Relaxed structures from a DFT study of the bcc W(110) / Rh2Si-terminated MnP-type RhSi(101) junction

They can include metastable forms and reference structures, such as a clean host or a free molecule. Learned potentials proposed many of the starting structures, and made any amorphous part.

One of the parted halves (36 Rh and 36 Si atoms), relaxed in r2SCAN with the first 36 atoms held:
72
Lattice="8.3424 0 0 0.3049 9.3784 0 0 0 36" pbc="T T F"
Si 5.946 0.179 23.492
Si 6.047 3.305 23.492
Si 6.149 6.431 23.492
Si 2.33 0.207 23.977
Si 2.432 3.333 23.977
Si 2.534 6.459 23.977
Rh 8.284 0.185 24.227
Rh 4.187 1.74 24.208
Rh 8.386 3.311 24.227
Rh 4.288 4.866 24.208
Rh 8.488 6.437 24.227
Rh 4.39 7.992 24.208
Rh 6.03 0.186 25.922
Rh 1.932 1.741 25.903
Rh 6.132 3.313 25.922
Rh 2.034 4.868 25.903
Rh 6.234 6.439 25.922
Rh 2.136 7.994 25.903
Si 7.886 1.719 26.153
Si 7.988 4.845 26.153
Si 8.09 7.972 26.153
Si 4.271 1.747 26.638
Si 4.373 4.873 26.638
Si 4.474 8 26.638
Si 2.34 0.164 27.68
Si 2.442 3.29 27.68
Si 2.544 6.416 27.68
Si 7.067 0.192 28.166
Si 7.169 3.318 28.166
Si 7.271 6.444 28.166
Rh 4.679 0.17 28.416
Rh 0.581 1.725 28.396
Rh 4.781 3.296 28.416
Rh 0.683 4.851 28.396
Rh 4.882 6.422 28.416
Rh 0.785 7.977 28.396
Rh 4.961 0.214 17.633
Rh 0.869 1.77 17.621
Rh 5.065 3.341 17.633
Rh 0.972 4.898 17.621
Rh 5.166 6.466 17.633
Rh 1.072 8.024 17.622
Si 6.807 1.73 17.784
Si 6.91 4.857 17.784
Si 7.011 7.983 17.785
Si 3.204 1.788 18.219
Si 3.306 4.914 18.22
Si 3.407 8.039 18.222
Si 1.231 0.191 19.282
Si 1.333 3.317 19.281
Si 1.435 6.444 19.281
Si 5.951 0.22 19.799
Si 6.054 3.347 19.8
Si 6.155 6.472 19.799
Rh 7.795 1.751 20.035
Rh 7.897 4.878 20.035
Rh 7.998 8.003 20.035
Rh 3.553 0.202 20.059
Rh 3.654 3.326 20.058
Rh 3.757 6.452 20.059
Rh 1.291 0.202 21.729
Rh 5.542 1.756 21.725
Rh 1.392 3.326 21.729
Rh 5.643 4.882 21.725
Rh 1.494 6.453 21.729
Rh 5.744 8.008 21.724
Si 3.147 1.736 21.965
Si 3.249 4.862 21.965
Si 3.35 7.989 21.965
Si 7.882 1.762 22.458
Si 7.984 4.888 22.458
Si 8.085 8.015 22.458
